Relaxed surfaces of SnNi6W (Pmm2)

Miller indices refer to the conventional cell with roughly a = 5.1 Å, b = 4.2 Å, c = 4.5 Å. A slab's termination, or an adsorbate's site, needn't be the most stable one. Unless it was free, the lattice is the bulk crystal's, which may come from another functional.

A (100) slab (24 Ni, 4 Sn and 4 W atoms), relaxed in r2SCAN:
32
Lattice="4.2086 0 0 0 8.9179 0 0 0 24.9932" pbc="T T F"
Sn 0 1.462 7.351
Ni 2.104 2.983 7.57
Ni 2.104 0.684 8.732
Ni 0 3.789 8.697
Ni 2.104 5.147 8.764
Ni 0 8.199 8.802
Ni 0 5.952 9.782
W 2.104 2.957 9.941
W 2.104 7.394 9.93
Ni 0 1.481 9.972
Ni 2.104 0.709 11.193
Ni 0 3.703 11.182
Ni 2.104 5.16 11.194
Ni 0 8.188 11.212
Sn 0 5.956 12.43
Ni 2.104 3.046 12.522
Ni 2.104 7.505 12.472
Sn 0 1.497 12.563
Ni 2.104 0.701 13.8
Ni 0 3.729 13.781
Ni 2.104 5.168 13.801
Ni 0 8.161 13.811
Ni 0 5.94 15.021
W 2.104 2.935 15.063
W 2.104 7.416 15.052
Ni 0 1.493 15.211
Ni 2.104 0.688 16.229
Ni 0 3.74 16.191
Ni 2.104 5.143 16.261
Ni 0 8.248 16.296
Ni 2.104 7.442 17.424
Sn 0 5.921 17.642

A (100) slab with H added as an adsorbate (1 H, 48 Ni, 8 Sn and 8 W atoms), relaxed in r2SCAN with the first 36 atoms held:
65
Lattice="8.4172 0 0 0 8.9179 0 0 0 24.9932" pbc="T T F"
Sn 0 1.462 6.101
Sn 4.209 1.462 6.101
Ni 2.104 2.983 6.32
Ni 6.313 2.983 6.32
Ni 0 3.789 7.447
Ni 4.209 3.789 7.447
Ni 2.104 0.684 7.482
Ni 6.313 0.684 7.482
Ni 2.104 5.147 7.514
Ni 6.313 5.147 7.514
Ni 0 8.199 7.552
Ni 4.209 8.199 7.552
Ni 0 5.952 8.532
Ni 4.209 5.952 8.532
Ni 0 1.481 8.722
Ni 4.209 1.481 8.722
W 2.104 2.957 8.691
W 6.313 2.957 8.691
W 2.104 7.394 8.68
W 6.313 7.394 8.68
Ni 2.104 0.709 9.943
Ni 6.313 0.709 9.943
Ni 0 3.703 9.932
Ni 4.209 3.703 9.932
Ni 2.104 5.16 9.944
Ni 6.313 5.16 9.944
Ni 0 8.188 9.962
Ni 4.209 8.188 9.962
Sn 0 5.956 11.18
Sn 4.209 5.956 11.18
Ni 2.104 7.505 11.222
Ni 6.313 7.505 11.222
Sn 0 1.497 11.313
Sn 4.209 1.497 11.313
Ni 2.104 3.046 11.272
Ni 6.313 3.046 11.272
Ni 6.31 0.7 12.546
Ni 4.205 3.728 12.532
Ni 8.416 3.732 12.528
Ni 2.103 5.173 12.55
Ni 2.108 0.701 12.556
Ni 6.315 5.168 12.551
Ni 0.005 8.162 12.572
Ni 4.214 8.159 12.555
W 2.099 2.932 13.808
W 6.303 2.928 13.807
Ni 0.001 5.948 13.783
Ni 4.211 5.931 13.767
W 2.124 7.408 13.792
W 6.323 7.415 13.803
Ni 8.398 1.491 13.939
Ni 4.192 1.48 13.962
Ni 4.194 3.727 14.944
Ni 8.405 3.726 14.929
Ni 2.079 0.686 14.994
Ni 6.301 0.685 14.977
Ni 2.092 5.149 15.007
Ni 6.298 5.129 15.007
Ni 4.217 8.225 15.028
Ni 0.008 8.239 15.076
Ni 2.075 7.429 16.181
Ni 6.3 7.421 16.174
H 1.232 8.87 16.226
Sn 4.186 5.917 16.387
Sn 8.392 5.872 16.4

A (100) slab with H added as an adsorbate (1 H, 48 Ni, 8 Sn and 8 W atoms), relaxed in r2SCAN with the first 36 atoms held:
65
Lattice="8.4172 0 0 0 8.9179 0 0 0 24.9932" pbc="T T F"
Sn 0 1.462 6.101
Sn 4.209 1.462 6.101
Ni 2.104 2.983 6.32
Ni 6.313 2.983 6.32
Ni 0 3.789 7.447
Ni 4.209 3.789 7.447
Ni 2.104 0.684 7.482
Ni 6.313 0.684 7.482
Ni 2.104 5.147 7.514
Ni 6.313 5.147 7.514
Ni 0 8.199 7.552
Ni 4.209 8.199 7.552
Ni 0 5.952 8.532
Ni 4.209 5.952 8.532
Ni 0 1.481 8.722
Ni 4.209 1.481 8.722
W 2.104 2.957 8.691
W 6.313 2.957 8.691
W 2.104 7.394 8.68
W 6.313 7.394 8.68
Ni 2.104 0.709 9.943
Ni 6.313 0.709 9.943
Ni 0 3.703 9.932
Ni 4.209 3.703 9.932
Ni 2.104 5.16 9.944
Ni 6.313 5.16 9.944
Ni 0 8.188 9.962
Ni 4.209 8.188 9.962
Sn 0 5.956 11.18
Sn 4.209 5.956 11.18
Ni 2.104 7.505 11.222
Ni 6.313 7.505 11.222
Sn 0 1.497 11.313
Sn 4.209 1.497 11.313
Ni 2.104 3.046 11.272
Ni 6.313 3.046 11.272
Ni 6.313 0.698 12.545
Ni 0.002 3.73 12.53
Ni 4.207 3.73 12.53
Ni 2.104 0.702 12.565
Ni 2.104 5.173 12.552
Ni 6.313 5.167 12.55
Ni 0.002 8.159 12.559
Ni 4.207 8.159 12.559
W 2.104 2.932 13.81
W 6.313 2.928 13.807
Ni 4.21 5.937 13.772
Ni 8.416 5.937 13.772
W 2.104 7.412 13.803
W 6.313 7.413 13.799
Ni 4.21 1.486 13.951
Ni 8.416 1.486 13.951
Ni 0.002 3.726 14.938
Ni 4.206 3.726 14.938
Ni 2.104 0.678 15.003
Ni 6.313 0.69 14.978
Ni 6.313 5.129 15.003
Ni 2.104 5.161 15.012
Ni 4.232 8.224 15.033
Ni 8.394 8.224 15.033
Ni 2.104 7.438 16.186
Ni 6.313 7.424 16.176
Sn 4.21 5.899 16.388
Sn 8.415 5.899 16.388
H 2.104 0.093 16.492

A (100) slab with H added as an adsorbate (1 H, 48 Ni, 8 Sn and 8 W atoms), relaxed in r2SCAN with the first 36 atoms held:
65
Lattice="8.4172 0 0 0 8.9179 0 0 0 24.9932" pbc="T T F"
Sn 0 1.462 6.101
Sn 4.209 1.462 6.101
Ni 2.104 2.983 6.32
Ni 6.313 2.983 6.32
Ni 0 3.789 7.447
Ni 4.209 3.789 7.447
Ni 2.104 0.684 7.482
Ni 6.313 0.684 7.482
Ni 2.104 5.147 7.514
Ni 6.313 5.147 7.514
Ni 0 8.199 7.552
Ni 4.209 8.199 7.552
Ni 0 5.952 8.532
Ni 4.209 5.952 8.532
Ni 0 1.481 8.722
Ni 4.209 1.481 8.722
W 2.104 2.957 8.691
W 6.313 2.957 8.691
W 2.104 7.394 8.68
W 6.313 7.394 8.68
Ni 2.104 0.709 9.943
Ni 6.313 0.709 9.943
Ni 0 3.703 9.932
Ni 4.209 3.703 9.932
Ni 2.104 5.16 9.944
Ni 6.313 5.16 9.944
Ni 0 8.188 9.962
Ni 4.209 8.188 9.962
Sn 0 5.956 11.18
Sn 4.209 5.956 11.18
Ni 2.104 7.505 11.222
Ni 6.313 7.505 11.222
Sn 0 1.497 11.313
Sn 4.209 1.497 11.313
Ni 2.104 3.046 11.272
Ni 6.313 3.046 11.272
Ni 2.105 0.7 12.541
Ni 6.312 0.705 12.545
Ni 0.004 3.733 12.548
Ni 4.209 3.731 12.529
Ni 6.313 5.178 12.549
Ni 2.11 5.167 12.557
Ni 0.001 8.158 12.563
Ni 4.204 8.154 12.566
W 2.13 2.919 13.821
W 6.318 2.959 13.815
Ni 4.216 5.935 13.777
Ni 8.405 5.943 13.77
W 2.099 7.408 13.824
W 6.309 7.428 13.808
Ni 4.207 1.499 13.949
Ni 8.409 1.494 13.936
Ni 4.239 3.734 14.949
Ni 2.096 0.671 14.979
Ni 6.307 0.715 14.976
Ni 8.403 3.722 14.982
Ni 2.089 5.144 15.019
Ni 6.325 5.158 15.025
Ni 4.209 8.274 15.045
Ni 8.405 8.274 15.046
H 1.62 3.555 15.547
Ni 2.094 7.465 16.194
Ni 6.293 7.492 16.179
Sn 4.2 5.96 16.375
Sn 8.397 5.988 16.389

A (100) slab with Cl added as an adsorbate (1 Cl, 48 Ni, 8 Sn and 8 W atoms), relaxed in r2SCAN with the first 36 atoms held:
65
Lattice="8.4172 0 0 0 8.9179 0 0 0 24.9932" pbc="T T F"
Sn 0 1.462 6.101
Sn 4.209 1.462 6.101
Ni 2.104 2.983 6.32
Ni 6.313 2.983 6.32
Ni 0 3.789 7.447
Ni 4.209 3.789 7.447
Ni 2.104 0.684 7.482
Ni 6.313 0.684 7.482
Ni 2.104 5.147 7.514
Ni 6.313 5.147 7.514
Ni 0 8.199 7.552
Ni 4.209 8.199 7.552
Ni 0 5.952 8.532
Ni 4.209 5.952 8.532
Ni 0 1.481 8.722
Ni 4.209 1.481 8.722
W 2.104 2.957 8.691
W 6.313 2.957 8.691
W 2.104 7.394 8.68
W 6.313 7.394 8.68
Ni 2.104 0.709 9.943
Ni 6.313 0.709 9.943
Ni 0 3.703 9.932
Ni 4.209 3.703 9.932
Ni 2.104 5.16 9.944
Ni 6.313 5.16 9.944
Ni 0 8.188 9.962
Ni 4.209 8.188 9.962
Sn 0 5.956 11.18
Sn 4.209 5.956 11.18
Ni 2.104 7.505 11.222
Ni 6.313 7.505 11.222
Sn 0 1.497 11.313
Sn 4.209 1.497 11.313
Ni 2.104 3.046 11.272
Ni 6.313 3.046 11.272
Ni 2.104 0.693 12.54
Ni 4.215 3.734 12.525
Ni 8.411 3.734 12.525
Ni 2.104 5.165 12.545
Ni 6.313 0.697 12.61
Ni 6.313 5.181 12.555
Ni 4.216 8.161 12.551
Ni 8.41 8.161 12.551
W 2.104 2.924 13.799
W 6.313 2.951 13.821
Ni 0.001 5.937 13.769
Ni 4.208 5.937 13.769
W 2.104 7.408 13.787
W 6.313 7.409 13.811
Ni 0.006 1.493 13.94
Ni 4.203 1.493 13.94
Ni 0.003 3.732 14.931
Ni 4.206 3.732 14.931
Ni 2.104 0.691 14.974
Ni 6.313 0.741 15.049
Ni 2.104 5.13 14.993
Ni 6.313 5.186 15.021
Ni 0.037 8.22 15.005
Ni 4.172 8.22 15.005
Ni 2.104 7.422 16.169
Ni 6.313 7.425 16.23
Sn 0.005 5.895 16.39
Sn 4.203 5.895 16.39
Cl 6.313 0.458 17.225

A (100) slab with Cl added as an adsorbate (1 Cl, 48 Ni, 8 Sn and 8 W atoms), relaxed in r2SCAN with the first 36 atoms held:
65
Lattice="8.4172 0 0 0 8.9179 0 0 0 24.9932" pbc="T T F"
Sn 0 1.462 6.101
Sn 4.209 1.462 6.101
Ni 2.104 2.983 6.32
Ni 6.313 2.983 6.32
Ni 0 3.789 7.447
Ni 4.209 3.789 7.447
Ni 2.104 0.684 7.482
Ni 6.313 0.684 7.482
Ni 2.104 5.147 7.514
Ni 6.313 5.147 7.514
Ni 0 8.199 7.552
Ni 4.209 8.199 7.552
Ni 0 5.952 8.532
Ni 4.209 5.952 8.532
Ni 0 1.481 8.722
Ni 4.209 1.481 8.722
W 2.104 2.957 8.691
W 6.313 2.957 8.691
W 2.104 7.394 8.68
W 6.313 7.394 8.68
Ni 2.104 0.709 9.943
Ni 6.313 0.709 9.943
Ni 0 3.703 9.932
Ni 4.209 3.703 9.932
Ni 2.104 5.16 9.944
Ni 6.313 5.16 9.944
Ni 0 8.188 9.962
Ni 4.209 8.188 9.962
Sn 0 5.956 11.18
Sn 4.209 5.956 11.18
Ni 2.104 7.505 11.222
Ni 6.313 7.505 11.222
Sn 0 1.497 11.313
Sn 4.209 1.497 11.313
Ni 2.104 3.046 11.272
Ni 6.313 3.046 11.272
Ni 6.307 0.697 12.534
Ni 4.19 3.726 12.532
Ni 6.313 5.169 12.54
Ni 2.104 0.719 12.576
Ni 0.018 3.729 12.587
Ni 2.113 5.165 12.552
Ni 0.004 8.152 12.558
Ni 4.197 8.16 12.56
W 6.313 2.95 13.797
Ni 0.003 5.913 13.775
Ni 4.218 5.945 13.771
W 2.095 7.422 13.825
W 6.308 7.417 13.805
Ni 4.213 1.507 13.935
Ni 8.372 1.479 13.89
W 2.123 2.945 13.852
Ni 4.266 3.764 14.932
Ni 2.058 0.674 14.993
Ni 6.296 0.71 14.963
Ni 6.338 5.146 15.014
Ni 2.105 5.195 15.014
Ni 8.381 8.249 15.023
Ni 4.209 8.266 15.029
Ni 8.396 3.688 15.064
Ni 2.105 7.432 16.2
Ni 6.293 7.504 16.178
Cl 1.628 2.61 16.307
Sn 4.237 5.964 16.388
Sn 8.383 6.005 16.399

A (100) slab with Cl added as an adsorbate (1 Cl, 48 Ni, 8 Sn and 8 W atoms), relaxed in r2SCAN with the first 36 atoms held:
65
Lattice="8.4172 0 0 0 8.9179 0 0 0 24.9932" pbc="T T F"
Sn 0 1.462 6.101
Sn 4.209 1.462 6.101
Ni 2.104 2.983 6.32
Ni 6.313 2.983 6.32
Ni 0 3.789 7.447
Ni 4.209 3.789 7.447
Ni 2.104 0.684 7.482
Ni 6.313 0.684 7.482
Ni 2.104 5.147 7.514
Ni 6.313 5.147 7.514
Ni 0 8.199 7.552
Ni 4.209 8.199 7.552
Ni 0 5.952 8.532
Ni 4.209 5.952 8.532
Ni 0 1.481 8.722
Ni 4.209 1.481 8.722
W 2.104 2.957 8.691
W 6.313 2.957 8.691
W 2.104 7.394 8.68
W 6.313 7.394 8.68
Ni 2.104 0.709 9.943
Ni 6.313 0.709 9.943
Ni 0 3.703 9.932
Ni 4.209 3.703 9.932
Ni 2.104 5.16 9.944
Ni 6.313 5.16 9.944
Ni 0 8.188 9.962
Ni 4.209 8.188 9.962
Sn 0 5.956 11.18
Sn 4.209 5.956 11.18
Ni 2.104 7.505 11.222
Ni 6.313 7.505 11.222
Sn 0 1.497 11.313
Sn 4.209 1.497 11.313
Ni 2.104 3.046 11.272
Ni 6.313 3.046 11.272
Ni 6.313 0.698 12.537
Ni 2.104 5.167 12.549
Ni 6.313 5.173 12.543
Ni 2.104 0.717 12.569
Ni 0.015 3.728 12.565
Ni 4.193 3.728 12.565
Ni 0.008 8.153 12.561
Ni 4.201 8.153 12.561
W 2.104 2.938 13.822
W 6.313 2.96 13.805
Ni 4.215 5.922 13.776
Ni 8.411 5.922 13.776
W 2.104 7.422 13.832
W 6.313 7.42 13.814
Ni 4.235 1.491 13.909
Ni 8.391 1.491 13.909
Ni 2.104 0.679 14.989
Ni 6.313 0.723 14.969
Ni 4.242 3.703 15.012
Ni 8.384 3.703 15.012
Ni 6.313 5.146 15.03
Ni 2.104 5.196 15.007
Ni 4.226 8.266 15.027
Ni 8.4 8.266 15.027
Ni 2.104 7.437 16.203
Ni 6.313 7.522 16.182
Cl 2.104 2.726 16.294
Sn 4.242 5.998 16.391
Sn 8.383 5.998 16.391

A (010) slab (18 Ni, 3 Sn and 3 W atoms), relaxed in r2SCAN with the first 12 atoms held:
24
Lattice="4.4589 0 0 0 5.1266 0 0 0 25.2615" pbc="T T F"
Sn 1.471 0 5.915
Ni 3.674 1.344 6.222
Ni 1.459 2.563 6.225
Ni 3.674 3.783 6.222
Ni 3.035 0 8.234
Ni 0.716 1.295 8.217
W 2.956 2.563 8.23
Ni 0.716 3.832 8.217
Sn 1.495 0 10.329
Ni 3.713 1.326 10.329
Ni 1.476 2.563 10.329
Ni 3.713 3.801 10.329
Ni 3.05 0 12.419
Ni 0.703 1.32 12.433
W 2.95 2.563 12.434
Ni 0.703 3.807 12.433
Sn 1.508 0 14.522
Ni 3.729 1.331 14.535
Ni 3.729 3.796 14.535
Ni 1.511 2.563 14.566
W 3.019 2.563 16.533
Ni 3.022 0 16.647
Ni 0.755 1.273 16.654
Ni 0.755 3.854 16.654

A (010) slab with H added as an adsorbate (1 H, 36 Ni, 6 Sn and 6 W atoms), relaxed in r2SCAN with the first 24 atoms held:
49
Lattice="4.4589 5.1266 0 -4.4589 5.1266 0 0 0 25.2615" pbc="T T F"
Sn -2.988 5.127 5.915
Sn 1.471 5.127 5.915
Ni -0.785 1.344 6.222
Ni 1.459 2.563 6.225
Ni -0.785 3.783 6.222
Ni -0.785 6.47 6.222
Ni 1.459 7.69 6.225
Ni -0.785 8.909 6.222
Ni 0.716 1.295 8.217
W -1.503 2.563 8.23
Ni 0.716 3.832 8.217
Ni -1.424 5.127 8.234
Ni 3.035 5.127 8.234
Ni 0.716 6.422 8.217
W -1.503 7.69 8.23
Ni 0.716 8.958 8.217
Ni -0.746 1.326 10.329
Ni 1.476 2.563 10.329
Ni -0.746 3.801 10.329
Sn -2.964 5.127 10.329
Sn 1.495 5.127 10.329
Ni -0.746 6.452 10.329
Ni 1.476 7.69 10.329
Ni -0.746 8.928 10.329
Ni 0.704 1.318 12.436
W -1.508 2.561 12.433
Ni 0.699 3.806 12.434
Ni -1.411 5.127 12.418
Ni 3.052 5.13 12.418
Ni 0.701 6.448 12.431
W -1.508 7.69 12.435
Ni 0.707 8.937 12.433
Ni -0.733 3.804 14.546
Sn -2.946 5.13 14.532
Sn 1.509 5.125 14.51
Ni -0.727 6.46 14.538
Ni -0.721 8.928 14.522
Ni -0.716 1.336 14.55
Ni 1.521 2.561 14.566
Ni 1.517 7.688 14.562
W -1.446 2.551 16.536
W -1.43 7.704 16.539
Ni 0.756 3.849 16.643
Ni 3.017 5.106 16.635
Ni 0.78 6.396 16.647
Ni 0.726 1.276 16.697
Ni -1.423 5.096 16.665
Ni 0.735 8.955 16.658
H -2.286 6.215 17.585

A (010) slab with H added as an adsorbate (1 H, 36 Ni, 6 Sn and 6 W atoms), relaxed in r2SCAN with the first 24 atoms held:
49
Lattice="4.4589 5.1266 0 -4.4589 5.1266 0 0 0 25.2615" pbc="T T F"
Sn -2.988 5.127 5.915
Sn 1.471 5.127 5.915
Ni -0.785 1.344 6.222
Ni 1.459 2.563 6.225
Ni -0.785 3.783 6.222
Ni -0.785 6.47 6.222
Ni 1.459 7.69 6.225
Ni -0.785 8.909 6.222
Ni 0.716 1.295 8.217
W -1.503 2.563 8.23
Ni 0.716 3.832 8.217
Ni -1.424 5.127 8.234
Ni 3.035 5.127 8.234
Ni 0.716 6.422 8.217
W -1.503 7.69 8.23
Ni 0.716 8.958 8.217
Ni -0.746 1.326 10.329
Ni 1.476 2.563 10.329
Ni -0.746 3.801 10.329
Sn -2.964 5.127 10.329
Sn 1.495 5.127 10.329
Ni -0.746 6.452 10.329
Ni 1.476 7.69 10.329
Ni -0.746 8.928 10.329
Ni 0.704 1.317 12.43
W -1.505 2.566 12.428
Ni 0.705 3.811 12.44
Ni -1.409 5.128 12.418
Ni 3.045 5.128 12.423
Ni 0.707 6.444 12.434
W -1.503 7.691 12.432
Ni 0.708 8.938 12.43
Ni -0.732 1.334 14.523
Ni -0.728 3.803 14.542
Sn -2.944 5.127 14.528
Sn 1.501 5.133 14.545
Ni -0.733 6.469 14.528
Ni -0.73 8.93 14.524
Ni 1.507 2.565 14.551
Ni 1.507 7.685 14.562
W -1.452 2.551 16.524
W -1.455 7.695 16.532
Ni 0.729 1.269 16.64
Ni 0.758 8.976 16.644
Ni 0.788 3.818 16.663
Ni -1.421 5.08 16.682
Ni 3.032 5.101 16.654
Ni 0.786 6.399 16.709
H -0.664 6.272 17.63

A (010) slab with Cl added as an adsorbate (1 Cl, 36 Ni, 6 Sn and 6 W atoms), relaxed in r2SCAN with the first 24 atoms held:
49
Lattice="4.4589 5.1266 0 -4.4589 5.1266 0 0 0 25.2615" pbc="T T F"
Sn -2.988 5.127 5.915
Sn 1.471 5.127 5.915
Ni -0.785 1.344 6.222
Ni 1.459 2.563 6.225
Ni -0.785 3.783 6.222
Ni -0.785 6.47 6.222
Ni 1.459 7.69 6.225
Ni -0.785 8.909 6.222
Ni 0.716 1.295 8.217
W -1.503 2.563 8.23
Ni 0.716 3.832 8.217
Ni -1.424 5.127 8.234
Ni 3.035 5.127 8.234
Ni 0.716 6.422 8.217
W -1.503 7.69 8.23
Ni 0.716 8.958 8.217
Ni -0.746 1.326 10.329
Ni 1.476 2.563 10.329
Ni -0.746 3.801 10.329
Sn -2.964 5.127 10.329
Sn 1.495 5.127 10.329
Ni -0.746 6.452 10.329
Ni 1.476 7.69 10.329
Ni -0.746 8.928 10.329
Ni 0.711 1.314 12.427
W -1.508 2.568 12.438
Ni 0.692 3.806 12.428
Ni -1.411 5.129 12.428
Ni 3.057 5.121 12.416
Ni 0.694 6.454 12.434
W -1.506 7.694 12.427
Ni 0.709 8.94 12.437
Ni -0.728 1.331 14.5
Ni 1.507 2.573 14.534
Sn -2.95 5.129 14.549
Sn 1.503 5.132 14.492
Ni -0.711 8.923 14.547
Ni -0.742 3.799 14.567
Ni -0.74 6.448 14.556
Ni 1.533 7.706 14.577
W -1.505 7.744 16.519
Ni 0.689 1.343 16.636
W -1.44 2.541 16.57
Ni 0.783 3.879 16.637
Ni 2.967 5.193 16.623
Ni 0.734 6.416 16.604
Ni -1.427 5.235 16.711
Ni 0.62 8.994 16.719
Cl -2.279 3.941 18.366

A (010) slab with Cl added as an adsorbate (1 Cl, 36 Ni, 6 Sn and 6 W atoms), relaxed in r2SCAN with the first 24 atoms held:
49
Lattice="4.4589 5.1266 0 -4.4589 5.1266 0 0 0 25.2615" pbc="T T F"
Sn -2.988 5.127 5.915
Sn 1.471 5.127 5.915
Ni -0.785 1.344 6.222
Ni 1.459 2.563 6.225
Ni -0.785 3.783 6.222
Ni -0.785 6.47 6.222
Ni 1.459 7.69 6.225
Ni -0.785 8.909 6.222
Ni 0.716 1.295 8.217
W -1.503 2.563 8.23
Ni 0.716 3.832 8.217
Ni -1.424 5.127 8.234
Ni 3.035 5.127 8.234
Ni 0.716 6.422 8.217
W -1.503 7.69 8.23
Ni 0.716 8.958 8.217
Ni -0.746 1.326 10.329
Ni 1.476 2.563 10.329
Ni -0.746 3.801 10.329
Sn -2.964 5.127 10.329
Sn 1.495 5.127 10.329
Ni -0.746 6.452 10.329
Ni 1.476 7.69 10.329
Ni -0.746 8.928 10.329
Ni 0.71 1.316 12.426
W -1.503 2.568 12.419
Ni 0.707 3.812 12.442
Ni -1.402 5.134 12.424
Ni 3.043 5.127 12.424
Ni 0.704 6.442 12.442
W -1.497 7.688 12.441
Ni 0.711 8.943 12.432
Ni -0.736 1.333 14.498
Ni 1.507 2.567 14.545
Ni -0.733 3.804 14.537
Sn -2.937 5.136 14.531
Ni 1.491 7.686 14.547
Ni -0.736 8.931 14.52
Sn 1.491 5.139 14.556
Ni -0.738 6.48 14.587
W -1.469 2.533 16.497
Ni 0.69 1.276 16.624
Ni 3.029 5.093 16.65
W -1.502 7.754 16.583
Ni 0.737 8.982 16.61
Ni 0.795 3.803 16.654
Ni -1.42 5.003 16.715
Ni 0.813 6.413 16.735
Cl -0.798 6.392 18.437

A (010) slab with Cl added as an adsorbate (1 Cl, 36 Ni, 6 Sn and 6 W atoms), relaxed in r2SCAN with the first 24 atoms held:
49
Lattice="4.4589 5.1266 0 -4.4589 5.1266 0 0 0 25.2615" pbc="T T F"
Sn -2.988 5.127 5.915
Sn 1.471 5.127 5.915
Ni -0.785 1.344 6.222
Ni 1.459 2.563 6.225
Ni -0.785 3.783 6.222
Ni -0.785 6.47 6.222
Ni 1.459 7.69 6.225
Ni -0.785 8.909 6.222
Ni 0.716 1.295 8.217
W -1.503 2.563 8.23
Ni 0.716 3.832 8.217
Ni -1.424 5.127 8.234
Ni 3.035 5.127 8.234
Ni 0.716 6.422 8.217
W -1.503 7.69 8.23
Ni 0.716 8.958 8.217
Ni -0.746 1.326 10.329
Ni 1.476 2.563 10.329
Ni -0.746 3.801 10.329
Sn -2.964 5.127 10.329
Sn 1.495 5.127 10.329
Ni -0.746 6.452 10.329
Ni 1.476 7.69 10.329
Ni -0.746 8.928 10.329
Ni 0.702 1.325 12.428
W -1.51 2.563 12.418
Ni 0.702 3.801 12.428
Ni -1.404 5.132 12.422
Ni 3.055 5.121 12.422
Ni 0.695 6.446 12.429
Ni 0.695 8.933 12.429
W -1.506 7.69 12.467
Ni -0.74 1.328 14.513
Ni -0.74 3.798 14.513
Sn -2.965 5.128 14.495
Sn 1.494 5.125 14.495
Ni 1.496 7.69 14.53
Ni 1.508 2.563 14.58
Ni -0.751 6.468 14.579
Ni -0.751 8.912 14.579
W -1.471 2.563 16.501
Ni 0.736 1.273 16.609
Ni 0.736 3.854 16.609
Ni -1.455 5.101 16.601
Ni 3.004 5.152 16.601
Ni 0.755 6.407 16.61
Ni 0.755 8.973 16.61
W -1.471 7.69 16.769
Cl -1.462 7.69 19.03
